Relaxed point defects in HfNF (P21/c)

Each is one defect in a periodic cell, named by the atoms that it adds and removes. Nearby atoms may have rearranged, and its site needn't be the most stable one. Unless it was free, the lattice is the bulk crystal's, which may come from another functional.

N in place of one Hf atom (F24Hf23N25, charge -1), loosely relaxed in r2SCAN:
72
Lattice="6.2468 -5.2906 -5.2756 6.2468 5.2906 -5.2756 3.4497 0 10.5798" pbc="T T T"
N 12.64 -0.012 -8.375
F 8.952 0.933 -7.112
Hf 10.722 -0.139 -6.621
F 9.284 -1.614 -6.171
N 11.355 1.318 -5.36
N 6.474 -1.31 -5.219
N 11.748 -1.318 -5.224
F 8.55 -3.306 -4.56
F 8.506 1.669 -4.473
Hf 5.112 2.774 -4.254
Hf 5.168 -2.618 -4.246
Hf 10.405 -2.582 -4.127
Hf 6.924 0.094 -3.79
Hf 12.234 0.106 -3.742
F 8.835 -0.83 -3.437
N 5.626 -4.261 -2.773
N 10.887 1.347 -2.684
N 5.616 1.394 -2.666
N 5.962 -1.448 -2.579
N 11.277 -1.338 -2.588
N 5.963 4.124 -2.576
F 13.312 0.839 -1.786
F 2.771 0.919 -1.768
F 8.031 0.906 -1.711
Hf 4.649 -0.124 -1.509
Hf 9.946 -0.109 -1.475
F 8.051 -4.275 -1.43
Hf 6.517 -2.762 -1.095
Hf 6.479 2.513 -1.109
F 3.081 -1.735 -0.827
F 8.362 -1.695 -0.792
F 8.341 3.531 -0.772
N 5.151 1.301 -0.05
N 10.453 1.295 -0.027
N 5.561 -1.305 0.059
N 10.824 -1.321 0.063
F 7.558 1.767 0.856
F 12.892 1.806 0.871
F 7.525 -3.454 1.002
Hf 9.498 2.748 1.149
Hf 9.501 -2.579 1.164
Hf 4.164 -2.478 1.188
Hf 6.039 0.106 1.522
Hf 11.293 0.081 1.536
F 7.941 -0.853 1.812
F 13.228 -0.868 1.809
F 7.904 4.397 1.801
F 2.711 -1.182 1.98
N 10.042 -3.995 2.549
N 4.633 1.312 2.576
N 9.927 1.321 2.612
N 10.427 3.929 2.636
N 10.357 -1.366 2.714
N 5.153 -1.338 2.699
F 7.092 0.897 3.496
Hf 3.659 -0.139 3.743
Hf 9.018 -0.138 3.794
Hf 9.027 5.154 3.787
Hf 5.504 2.514 4.147
Hf 5.556 -2.759 4.156
Hf 10.84 -2.843 4.177
Hf 10.825 2.568 4.165
F 7.361 3.52 4.429
F 7.447 -1.716 4.462
N 9.377 -3.905 5.073
N 4.186 1.286 5.205
N 9.773 3.892 5.216
N 4.565 -1.32 5.28
N 9.476 1.256 5.273
F 6.636 1.761 6.102
Hf 5.097 0.087 6.747
F 7.018 -0.806 7.095

N in place of one Hf atom (F24Hf23N25, charge -3), loosely relaxed in r2SCAN:
72
Lattice="6.2468 -5.2906 -5.2756 6.2468 5.2906 -5.2756 3.4497 0 10.5798" pbc="T T T"
N 11.596 -0.032 -8.492
F 8.996 0.837 -7.216
Hf 10.813 -0.099 -6.614
F 9.313 -1.529 -6.071
N 6.395 3.918 -5.394
N 11.432 1.331 -5.253
N 6.513 -1.268 -5.213
N 11.793 -1.293 -5.13
F 8.583 -3.321 -4.588
F 8.552 1.659 -4.494
Hf 5.186 -2.565 -4.207
Hf 5.123 2.907 -4.2
Hf 10.431 -2.545 -4.124
Hf 6.94 0.149 -3.776
Hf 12.258 0.123 -3.696
F 8.862 -0.835 -3.416
N 5.698 -4.032 -2.734
N 5.614 1.408 -2.703
N 6.006 -1.356 -2.582
N 10.881 1.352 -2.631
N 5.966 4.109 -2.567
N 11.287 -1.336 -2.533
F 13.34 0.849 -1.771
F 2.795 0.901 -1.794
F 8.046 0.916 -1.732
Hf 4.689 -0.082 -1.515
Hf 9.94 -0.118 -1.461
F 8.06 -4.362 -1.439
Hf 6.503 -2.837 -1.183
Hf 6.439 2.659 -1.177
F 3.098 -1.788 -0.837
F 8.365 -1.762 -0.833
F 8.359 3.496 -0.767
N 5.16 1.353 -0.066
N 5.541 -1.278 0.041
N 10.478 1.269 0.006
N 10.793 -1.349 0.076
F 12.927 1.808 0.826
F 7.581 1.764 0.927
F 7.563 -3.486 1.03
Hf 9.49 -2.593 1.169
Hf 4.213 -2.474 1.185
Hf 9.514 2.722 1.161
Hf 6.048 0.122 1.473
Hf 11.288 0.022 1.567
F 7.935 -0.845 1.746
F 12.964 -1.353 1.794
F 7.934 4.404 1.842
F 2.733 -1.157 1.966
N 10.101 -3.995 2.542
N 4.646 1.315 2.574
N 9.947 1.311 2.624
N 10.457 3.919 2.615
N 10.292 -1.368 2.726
N 5.195 -1.339 2.695
F 7.106 0.911 3.479
Hf 3.682 -0.148 3.726
Hf 9.01 -0.099 3.837
Hf 9.078 5.175 3.797
Hf 5.571 -2.768 4.171
Hf 10.851 -2.804 4.189
Hf 5.512 2.497 4.167
Hf 10.844 2.565 4.17
F 7.452 -1.664 4.452
F 7.372 3.54 4.467
N 9.376 -3.842 5.039
N 4.176 1.268 5.199
N 4.568 -1.335 5.266
N 9.488 1.305 5.274
F 6.67 1.603 6.01
Hf 5.122 0.079 6.728
F 7.022 -0.883 7.09

N in place of one Hf atom (F24Hf23N25, charge -5), loosely relaxed in r2SCAN:
72
Lattice="6.2468 -5.2906 -5.2756 6.2468 5.2906 -5.2756 3.4497 0 10.5798" pbc="T T T"
N 12.113 -0.367 -8.464
F 8.896 0.68 -7.12
Hf 10.932 -0.111 -6.834
F 9.389 -1.684 -6.148
N 6.513 -1.228 -5.244
N 11.441 1.238 -5.222
N 11.84 -1.365 -5.124
F 8.537 -3.31 -4.57
F 8.558 1.672 -4.468
Hf 10.428 -2.54 -4.17
Hf 5.11 -2.522 -4.125
Hf 5.184 2.971 -4.1
Hf 6.977 0.174 -3.813
Hf 12.262 0.074 -3.731
F 8.914 -0.817 -3.461
N 5.578 1.289 -2.718
N 6.178 -1.275 -2.61
N 10.884 1.33 -2.626
N 11.271 -1.364 -2.528
N 6.158 3.79 -2.48
N 5.001 -3.507 -2.418
F 2.78 0.814 -1.867
F 13.336 0.863 -1.779
F 8.077 0.945 -1.741
Hf 4.697 -0.144 -1.574
F 8.01 -4.305 -1.534
Hf 9.955 -0.138 -1.456
Hf 15.318 -0.082 -1.461
Hf 6.412 -2.793 -1.21
Hf 6.483 2.468 -1.113
F 3.053 -1.768 -0.774
F 8.423 -1.673 -0.809
F 8.388 3.496 -0.704
N 5.059 1.255 -0.056
N 5.539 -1.331 0.032
N 10.446 1.284 -0.005
N 10.849 -1.332 0.098
F 12.858 1.834 0.761
F 7.549 1.709 0.893
F 7.598 -3.515 1.045
Hf 9.516 2.77 1.136
Hf 9.491 -2.561 1.166
Hf 4.214 -2.55 1.153
Hf 6.003 0.084 1.468
Hf 11.273 0.069 1.587
F 7.913 -0.843 1.749
F 13.075 -1.142 1.845
F 7.948 4.373 1.837
F 2.736 -1.178 1.988
N 10.092 -3.955 2.559
N 4.643 1.308 2.576
N 9.911 1.347 2.599
N 10.476 3.947 2.575
N 5.166 -1.357 2.676
N 10.286 -1.338 2.717
F 7.09 0.942 3.502
Hf 3.665 -0.141 3.703
Hf 9.005 -0.064 3.851
Hf 10.84 2.578 4.145
Hf 5.559 -2.773 4.154
Hf 10.814 -2.765 4.233
Hf 5.523 2.505 4.164
F 7.434 -1.625 4.394
F 7.35 3.604 4.446
N 9.336 -3.821 5.1
N 9.854 3.93 5.112
N 4.592 -1.302 5.247
N 4.152 1.289 5.198
N 9.493 1.348 5.253
F 6.652 1.704 6.067
Hf 5.118 0.124 6.74
F 7.05 -0.886 7.029

N in place of one Hf atom (F24Hf23N25, charge +2, atomic moments summing to 0.7 μB), loosely relaxed in r2SCAN:
72
Lattice="6.2468 -5.2906 -5.2756 6.2468 5.2906 -5.2756 3.4497 0 10.5798" pbc="T T T"
N 12.559 -0.02 -10.071
N 12.486 -0.028 -8.714
F 9.032 0.953 -7.125
Hf 10.823 -0.146 -6.729
F 9.298 -1.63 -6.313
N 11.345 1.295 -5.402
N 6.402 -1.27 -5.259
N 11.776 -1.339 -5.31
F 8.558 -3.264 -4.62
F 8.55 1.658 -4.51
Hf 10.439 -2.61 -4.157
Hf 5.093 -2.51 -4.149
Hf 4.974 2.651 -4.105
Hf 6.94 0.127 -3.781
Hf 12.228 0.105 -3.808
F 8.814 -0.838 -3.446
N 5.67 -4.19 -2.827
N 5.999 4.023 -2.822
N 5.531 1.341 -2.709
N 10.915 1.325 -2.697
N 5.953 -1.426 -2.58
N 11.311 -1.359 -2.641
F 2.719 0.897 -1.809
F 7.994 0.904 -1.808
F 13.295 0.882 -1.757
Hf 15.175 -0.063 -1.586
F 8.069 -4.315 -1.491
Hf 9.941 -0.13 -1.54
Hf 4.632 -0.178 -1.44
Hf 6.541 -2.839 -1.134
Hf 6.508 2.536 -1.145
Hf 11.784 2.512 -1.106
F 3.086 -1.709 -0.838
F 8.365 -1.722 -0.773
F 8.366 3.505 -0.766
N 5.198 1.285 -0.073
N 10.387 1.277 -0.052
N 10.839 -1.34 -0.005
N 5.561 -1.342 0.079
F 12.87 1.724 0.873
F 7.571 1.764 0.884
F 7.525 -3.487 0.951
Hf 9.49 -2.568 1.098
Hf 4.174 -2.496 1.201
Hf 9.481 2.707 1.153
Hf 11.343 0.042 1.425
Hf 6.043 0.074 1.52
F 13.234 -0.902 1.728
F 7.916 4.453 1.817
F 7.956 -0.831 1.867
F 2.726 -1.175 1.963
N 9.933 -3.971 2.61
N 4.638 1.298 2.578
N 10.074 1.284 2.592
N 10.376 -1.376 2.67
N 5.142 -1.342 2.76
N 10.313 3.92 2.901
F 7.139 0.919 3.538
Hf 9.041 -0.124 3.728
Hf 3.671 -0.148 3.764
Hf 10.999 2.38 4.037
Hf 10.896 -2.778 4.147
Hf 5.541 2.505 4.099
F 7.464 -1.82 4.496
F 7.522 3.493 4.479
N 4.236 1.277 5.247
N 9.575 1.493 5.236
N 9.484 -4.04 5.273
N 4.55 -1.342 5.416
F 6.602 1.682 6.208
Hf 5.059 0.088 6.81
F 6.963 -0.943 7.105

N in place of one Hf atom (F24Hf23N25, charge -2, atomic moments summing to 0.8 μB), loosely relaxed in r2SCAN:
72
Lattice="6.2468 -5.2906 -5.2756 6.2468 5.2906 -5.2756 3.4497 0 10.5798" pbc="T T T"
N 12.691 -0.017 -8.399
F 8.969 0.902 -7.132
Hf 10.791 -0.123 -6.676
F 9.317 -1.611 -6.206
N 11.348 1.315 -5.318
N 6.469 -1.327 -5.209
N 11.769 -1.304 -5.208
F 8.556 -3.286 -4.571
F 8.501 1.687 -4.47
Hf 5.173 -2.66 -4.202
Hf 5.1 2.795 -4.221
Hf 10.417 -2.566 -4.146
Hf 6.913 0.087 -3.786
Hf 12.227 0.115 -3.738
F 8.833 -0.816 -3.436
N 5.68 -4.187 -2.702
N 5.604 1.369 -2.676
N 10.878 1.355 -2.659
N 5.959 -1.432 -2.568
N 11.265 -1.333 -2.58
N 5.935 4.057 -2.607
F 13.311 0.841 -1.781
F 2.758 0.906 -1.768
F 8.032 0.924 -1.707
Hf 4.652 -0.122 -1.506
Hf 9.938 -0.105 -1.47
F 8.076 -4.269 -1.412
Hf 6.474 2.558 -1.15
Hf 6.509 -2.812 -1.128
F 3.073 -1.75 -0.832
F 8.358 -1.699 -0.801
F 8.343 3.525 -0.772
N 5.148 1.32 -0.063
N 10.451 1.293 -0.013
N 5.54 -1.301 0.059
N 10.814 -1.322 0.065
F 7.558 1.766 0.897
F 12.89 1.822 0.868
F 7.524 -3.461 1.008
Hf 9.495 -2.581 1.162
Hf 4.17 -2.48 1.186
Hf 9.495 2.742 1.16
Hf 6.038 0.107 1.497
Hf 11.282 0.075 1.543
F 13.204 -0.87 1.736
F 7.939 -0.846 1.798
F 7.907 4.401 1.805
F 2.72 -1.179 1.988
N 10.038 -3.995 2.548
N 4.637 1.318 2.565
N 9.92 1.317 2.622
N 10.434 3.926 2.634
N 10.346 -1.369 2.717
N 5.165 -1.333 2.702
F 7.087 0.894 3.522
Hf 3.67 -0.137 3.735
Hf 9.009 -0.142 3.816
Hf 9.027 5.146 3.791
Hf 5.499 2.517 4.143
Hf 5.554 -2.753 4.159
Hf 10.832 -2.839 4.186
Hf 10.817 2.556 4.175
F 7.446 -1.72 4.438
F 7.349 3.523 4.41
N 9.381 -3.92 5.078
N 4.188 1.288 5.204
N 9.761 3.876 5.2
N 4.556 -1.319 5.28
N 9.483 1.245 5.278
F 6.623 1.767 6.118
Hf 5.094 0.087 6.749
F 7.009 -0.811 7.089

N in place of one Hf atom (F24Hf23N25, charge -4, atomic moments summing to 0.7 μB), loosely relaxed in r2SCAN:
72
Lattice="6.2468 -5.2906 -5.2756 6.2468 5.2906 -5.2756 3.4497 0 10.5798" pbc="T T T"
F 8.905 0.831 -7.129
Hf 10.944 -0.107 -6.802
F 9.375 -1.661 -6.269
N 6.524 -1.25 -5.251
N 11.769 -1.408 -5.152
N 11.35 1.238 -5.248
F 8.549 -3.337 -4.66
F 8.505 1.71 -4.481
Hf 5.108 -2.553 -4.188
Hf 5.163 2.861 -4.165
Hf 10.39 -2.583 -4.147
Hf 10.421 2.742 -4.11
Hf 6.943 0.139 -3.785
Hf 12.213 0.066 -3.762
F 8.865 -0.856 -3.479
N 5.554 1.367 -2.682
N 5.213 -3.762 -2.626
N 11.238 -1.379 -2.553
N 6.055 -1.286 -2.602
N 10.874 1.326 -2.626
N 6.129 3.927 -2.579
F 2.733 0.851 -1.851
N 6.823 4.859 -1.918
F 8.255 -3.656 -1.807
F 13.33 0.834 -1.84
F 8.037 0.901 -1.808
Hf 4.639 -0.154 -1.541
Hf 15.282 -0.09 -1.471
Hf 9.947 -0.144 -1.436
Hf 6.403 -2.866 -1.259
Hf 6.455 2.459 -1.09
F 3.047 -1.763 -0.891
F 8.418 3.217 -0.723
F 8.376 -1.436 -0.624
N 5.1 1.243 -0.066
N 5.492 -1.357 0.03
N 10.436 1.267 0.02
N 10.9 -1.338 0.09
F 12.844 1.835 0.765
F 7.579 -3.555 0.866
F 7.534 1.634 0.969
Hf 9.487 -2.545 1.115
Hf 9.473 2.74 1.157
Hf 6.005 0.039 1.464
Hf 11.303 0.089 1.582
F 13.27 -0.894 1.743
F 7.907 4.352 1.762
F 2.737 -1.138 1.855
F 7.879 -0.904 1.893
N 10.03 -3.967 2.514
N 4.663 1.277 2.544
N 9.91 1.337 2.632
N 10.419 3.945 2.615
N 5.11 -1.354 2.698
N 10.315 -1.343 2.689
Hf 3.599 -0.119 3.646
F 7.077 0.913 3.583
Hf 9.006 -0.106 3.832
Hf 5.523 2.484 4.138
Hf 5.511 -2.757 4.17
Hf 10.822 -2.788 4.17
Hf 10.808 2.587 4.165
F 7.411 -1.661 4.439
F 7.376 3.539 4.401
N 9.338 -3.831 5.048
N 4.501 -1.301 5.25
N 4.139 1.288 5.157
N 9.805 3.952 5.209
N 9.456 1.32 5.277
F 6.611 1.758 6.122
Hf 5.064 0.108 6.72
F 6.996 -0.872 7.03

Hf in place of one F atom (F23Hf25N24, charge +1, atomic moments summing to 1.6 μB), loosely relaxed in r2SCAN:
72
Lattice="6.2468 -5.2906 -5.2756 6.2468 5.2906 -5.2756 3.4497 0 10.5798" pbc="T T T"
F 8.945 0.94 -7.101
Hf 10.754 -0.166 -6.789
Hf 13.322 0.012 -6.188
F 9.29 -1.717 -6.111
N 11.503 1.264 -5.319
N 6.416 -1.357 -5.215
N 11.794 -1.321 -5.204
N 6.447 3.935 -5.233
F 8.514 -3.528 -4.469
F 8.527 1.707 -4.501
Hf 10.429 2.726 -4.156
Hf 5.162 -2.651 -4.093
Hf 10.401 -2.521 -4.124
Hf 5.129 2.757 -4.119
Hf 6.895 0.077 -3.804
Hf 12.172 0.113 -3.576
F 8.795 -0.893 -3.488
N 5.546 1.327 -2.685
N 5.853 -4.023 -2.573
N 5.889 -1.307 -2.618
N 10.822 1.361 -2.631
N 11.21 -1.331 -2.526
N 6.098 3.962 -2.495
F 2.663 0.936 -1.769
F 13.314 0.866 -1.781
F 7.985 0.892 -1.748
Hf 4.529 -0.102 -1.522
Hf 9.904 -0.088 -1.414
Hf 6.48 -2.524 -1.122
Hf 6.423 2.374 -1.119
F 3.07 -1.809 -0.99
F 8.366 -1.617 -0.809
F 8.349 3.482 -0.785
N 5.04 1.294 -0.046
N 10.441 1.316 0.009
N 5.435 -1.252 0.051
N 10.845 -1.289 0.098
F 7.643 -3.576 0.823
F 7.543 1.71 0.855
F 12.929 1.755 0.941
Hf 9.501 -2.526 1.182
Hf 9.468 2.737 1.178
Hf 0.844 0.069 1.411
F 2.712 -0.978 1.497
Hf 6.003 0.111 1.509
Hf 11.304 0.123 1.547
F 7.914 -0.93 1.781
F 13.281 -0.857 1.845
F 7.889 4.405 1.77
N 9.928 -3.96 2.614
N 9.923 1.322 2.626
N 4.717 1.378 2.583
N 5.095 -1.359 2.666
N 10.373 -1.335 2.731
N 10.342 3.942 2.707
F 7.104 0.858 3.518
Hf 3.811 -0.041 3.744
Hf 8.986 -0.137 3.819
Hf 9.008 5.154 3.8
Hf 10.829 -2.774 4.156
Hf 5.52 -2.71 4.169
Hf 10.833 2.51 4.155
Hf 5.549 2.565 4.19
F 7.439 -1.79 4.422
F 7.453 3.583 4.397
N 4.217 1.335 5.244
N 9.518 -4.03 5.259
N 4.561 -1.308 5.344
N 9.475 1.281 5.266
F 6.654 1.862 6.14
Hf 5.037 0.095 6.791
F 6.936 -0.776 7.085

Hf in place of one F atom (F23Hf25N24, charge +3), loosely relaxed in r2SCAN:
72
Lattice="6.2468 -5.2906 -5.2756 6.2468 5.2906 -5.2756 3.4497 0 10.5798" pbc="T T T"
F 8.943 0.809 -7.121
Hf 10.866 -0.162 -6.836
F 9.346 -1.766 -6.024
N 11.927 -1.283 -5.32
N 11.201 1.237 -5.308
N 6.484 -1.316 -5.233
N 6.425 3.955 -5.248
Hf 10.595 -2.493 -4.39
F 8.468 1.627 -4.361
F 8.542 -3.474 -4.151
Hf 5.131 -2.567 -4.18
Hf 5.064 2.743 -4.173
Hf 10.349 2.719 -4.107
Hf 6.9 0.099 -3.783
Hf 12.309 0.119 -3.812
F 8.812 -1.129 -3.205
N 5.544 -4.016 -2.712
N 5.558 1.308 -2.717
N 11 1.332 -2.659
N 5.908 -1.37 -2.593
N 11.372 -1.388 -2.642
N 5.984 3.903 -2.643
Hf 9.076 -3.051 -1.978
F 8.087 0.866 -1.796
F 13.396 0.897 -1.713
F 2.7 0.976 -1.626
Hf 4.59 -0.107 -1.53
Hf 10.045 -0.013 -1.5
Hf 6.551 2.486 -1.249
Hf 6.188 -2.802 -1.109
F 8.459 3.422 -0.914
F 3.018 -1.845 -0.819
F 8.155 -1.726 -0.671
N 5.233 1.309 -0.101
N 10.788 -1.35 0.045
N 10.501 1.319 -0.011
N 5.367 -1.296 0.091
F 7.611 1.729 0.882
F 12.919 1.783 0.859
F 7.434 -3.509 0.963
Hf 9.375 -2.484 1.247
Hf 9.485 2.709 1.202
Hf 0.684 0.072 1.506
Hf 5.977 0.086 1.492
Hf 11.311 0.088 1.548
F 2.572 -1.035 1.842
F 13.197 -0.976 1.83
F 7.874 -0.907 1.838
F 7.957 4.403 1.8
N 9.973 -3.949 2.537
N 4.492 1.318 2.517
N 9.953 1.325 2.623
N 5.09 -1.386 2.709
N 10.332 -1.328 2.714
N 10.4 3.949 2.712
F 7.022 0.901 3.492
Hf 3.666 -0.431 3.778
Hf 8.988 -0.109 3.825
Hf 9.037 5.167 3.802
Hf 10.859 -2.749 4.126
Hf 5.587 2.565 4.128
Hf 5.636 -2.795 4.179
Hf 10.84 2.513 4.176
F 7.48 -1.722 4.492
F 7.444 3.557 4.463
N 3.766 1.426 4.952
N 9.581 -3.989 5.229
N 9.467 1.287 5.256
N 4.602 -1.298 5.352
F 6.485 1.717 6.074
Hf 5.035 0.066 6.804
F 6.916 -0.778 7.179

Hf in place of one F atom (F23Hf25N24, charge +5), loosely relaxed in r2SCAN:
72
Lattice="6.2468 -5.2906 -5.2756 6.2468 5.2906 -5.2756 3.4497 0 10.5798" pbc="T T T"
F 8.973 0.878 -7.146
Hf 10.766 -0.307 -6.729
F 9.317 -1.71 -6.056
N 11.196 1.25 -5.466
N 6.368 -1.291 -5.271
N 11.863 -1.318 -5.333
N 6.458 3.919 -5.272
F 8.593 -3.383 -4.363
Hf 10.591 -2.577 -4.417
F 8.463 1.59 -4.397
Hf 5.04 2.725 -4.224
Hf 10.313 2.718 -4.104
Hf 6.885 0.124 -3.842
Hf 12.258 0.06 -3.787
F 8.68 -1.087 -3.249
N 11.248 -1.417 -2.658
N 5.562 1.265 -2.741
N 10.958 1.315 -2.73
N 5.867 3.99 -2.674
N 5.79 -1.63 -2.581
Hf 8.98 -2.98 -2.141
N 7.602 -4.286 -1.934
F 8.047 0.897 -1.813
F 13.33 0.881 -1.695
F 2.693 0.969 -1.656
Hf 4.564 -0.179 -1.532
Hf 9.989 0 -1.484
Hf 15.226 -0.136 -1.432
Hf 6.535 2.453 -1.26
Hf 6.309 -2.77 -0.922
F 8.391 3.462 -0.937
F 3.021 -1.776 -0.84
F 8.247 -1.631 -0.695
N 5.245 1.255 -0.125
N 10.452 1.345 -0.051
N 10.798 -1.306 0.045
N 5.398 -1.304 0.133
F 7.569 1.789 0.832
F 12.864 1.774 0.883
F 7.416 -3.457 0.97
Hf 9.405 -2.487 1.238
Hf 9.441 2.731 1.175
Hf 0.775 -0.059 1.46
Hf 11.323 0.11 1.506
Hf 5.949 0.071 1.56
F 2.582 -1.076 1.762
F 7.876 -0.894 1.848
F 13.173 -0.943 1.834
F 7.887 4.418 1.83
N 4.426 1.301 2.524
N 9.953 1.331 2.572
N 9.905 -3.935 2.66
N 4.995 -1.37 2.725
N 10.374 -1.333 2.726
N 10.324 3.971 2.706
F 7.002 0.921 3.451
Hf 8.975 -0.073 3.739
Hf 3.59 -0.349 3.834
Hf 5.565 -2.773 4.15
Hf 10.857 2.508 4.106
Hf 10.816 -2.759 4.152
Hf 5.53 2.553 4.173
F 7.397 -1.693 4.464
F 7.436 3.543 4.477
N 3.867 1.422 5.031
N 9.49 1.293 5.211
N 4.561 -1.285 5.359
N 9.465 -4.009 5.484
F 6.505 1.739 6.075
Hf 8.456 -2.413 6.265
Hf 4.979 0.094 6.804
F 6.888 -0.766 7.127

Hf in place of one F atom (F23Hf25N24, charge -1), loosely relaxed in r2SCAN:
72
Lattice="6.2468 -5.2906 -5.2756 6.2468 5.2906 -5.2756 3.4497 0 10.5798" pbc="T T T"
F 8.928 0.963 -7.121
Hf 10.759 -0.179 -6.799
Hf 13.3 -0.047 -6.267
F 9.261 -1.721 -6.113
N 11.552 1.267 -5.333
N 6.443 3.929 -5.265
N 6.395 -1.364 -5.223
N 11.791 -1.332 -5.197
F 8.511 -3.527 -4.54
F 8.543 1.684 -4.533
Hf 10.45 2.722 -4.178
Hf 5.16 -2.68 -4.056
Hf 10.409 -2.496 -4.134
Hf 5.142 2.766 -4.096
Hf 6.884 0.064 -3.801
Hf 12.206 0.128 -3.623
F 8.786 -0.917 -3.484
N 5.546 1.297 -2.689
N 5.864 -4.037 -2.594
N 5.908 -1.327 -2.618
N 10.832 1.37 -2.644
N 11.222 -1.309 -2.523
N 6.086 3.932 -2.538
F 13.316 0.838 -1.758
F 2.677 0.893 -1.794
F 7.989 0.871 -1.776
Hf 4.56 -0.121 -1.511
Hf 9.923 -0.073 -1.425
Hf 6.528 -2.566 -1.121
Hf 6.41 2.396 -1.115
F 3.095 -1.831 -1.044
F 8.356 3.339 -0.771
F 8.37 -1.559 -0.744
N 5.021 1.28 -0.038
N 10.441 1.333 0.007
N 5.464 -1.262 0.061
N 10.852 -1.266 0.097
F 7.524 1.687 0.903
F 7.607 -3.456 1.015
F 12.921 1.754 0.957
Hf 9.509 -2.531 1.187
Hf 9.461 2.753 1.165
F 2.684 -1.019 1.369
Hf 0.841 0.061 1.408
Hf 5.971 0.112 1.513
Hf 11.296 0.135 1.545
F 13.254 -0.861 1.823
F 7.899 4.379 1.79
F 7.897 -0.848 1.853
N 9.944 -3.963 2.618
N 9.902 1.327 2.622
N 4.72 1.411 2.596
N 5.029 -1.33 2.671
N 10.366 -1.332 2.727
N 10.355 3.939 2.698
F 7.093 0.895 3.597
Hf 8.977 -0.132 3.818
Hf 3.786 0.039 3.8
Hf 9.014 5.152 3.797
Hf 5.491 -2.676 4.143
Hf 10.814 -2.771 4.172
Hf 10.83 2.503 4.15
Hf 5.565 2.596 4.178
F 7.41 -1.792 4.386
F 7.459 3.58 4.402
N 9.502 -4.032 5.247
N 9.487 1.273 5.265
N 4.272 1.369 5.28
N 4.551 -1.288 5.353
F 6.669 1.874 6.186
Hf 5.06 0.097 6.805
F 6.955 -0.81 7.052

Hf in place of one F atom (F23Hf25N24, charge -3), loosely relaxed in r2SCAN:
72
Lattice="6.2468 -5.2906 -5.2756 6.2468 5.2906 -5.2756 3.4497 0 10.5798" pbc="T T T"
F 8.968 0.863 -6.94
Hf 10.856 -0.088 -6.723
F 9.365 -1.732 -6.217
N 11.835 -1.264 -5.256
N 11.36 1.326 -5.323
N 6.504 -1.309 -5.25
N 6.556 3.941 -5.204
F 8.517 1.836 -4.541
F 8.548 -3.357 -4.397
Hf 5.085 -2.55 -4.202
Hf 5.104 2.785 -4.189
Hf 10.502 -2.448 -4.064
Hf 10.443 2.713 -4.108
Hf 6.877 0.131 -3.788
Hf 12.374 0.116 -3.803
F 8.926 -0.628 -3.744
Hf 6.939 -5.145 -3.642
N 5.46 -3.952 -2.718
N 5.792 -1.264 -2.7
N 10.978 1.279 -2.715
N 5.525 1.386 -2.702
N 11.671 -1.351 -2.589
N 5.916 3.978 -2.605
F 8.077 1.195 -2.048
Hf 9.948 -0.237 -1.686
F 2.733 0.934 -1.645
Hf 9.07 -3.009 -1.509
Hf 4.578 -0.032 -1.476
F 13.371 0.7 -1.358
F 7.987 -1.106 -1.277
Hf 6.234 -2.68 -1.237
Hf 6.458 2.55 -1.173
Hf 11.859 2.359 -1.136
F 3.049 -1.725 -1.017
F 8.396 3.458 -0.805
N 10.438 1.126 -0.112
N 10.409 -1.582 -0.044
N 5.153 1.372 -0.033
N 5.392 -1.224 0.075
F 7.601 1.727 0.873
F 12.87 1.86 0.886
Hf 9.545 2.565 1.128
Hf 9.278 -2.75 1.362
Hf 11.155 -0.185 1.357
Hf 5.949 0.115 1.538
F 13.118 -0.9 1.67
F 7.372 -3.411 1.804
F 2.633 -1.072 1.829
F 7.903 -0.83 1.836
F 8.027 4.513 1.797
N 4.506 1.231 2.638
N 10.03 1.181 2.574
N 10.054 -4.098 2.711
N 5.187 -1.451 2.702
N 10.306 -1.477 2.719
N 10.324 3.81 2.687
F 7.097 0.867 3.511
Hf 3.709 -0.432 3.763
Hf 9.033 -0.169 3.78
Hf 9.075 5.09 3.874
Hf 5.523 2.432 4.134
Hf 10.883 2.463 4.134
Hf 10.899 -2.809 4.213
F 7.52 -1.812 4.414
F 7.519 3.492 4.513
N 3.964 1.082 5.247
N 9.464 1.291 5.23
N 9.576 -4.005 5.304
N 4.645 -1.533 5.338
F 6.534 1.804 6.107
Hf 4.97 -0.016 6.722
F 6.908 -0.745 6.98
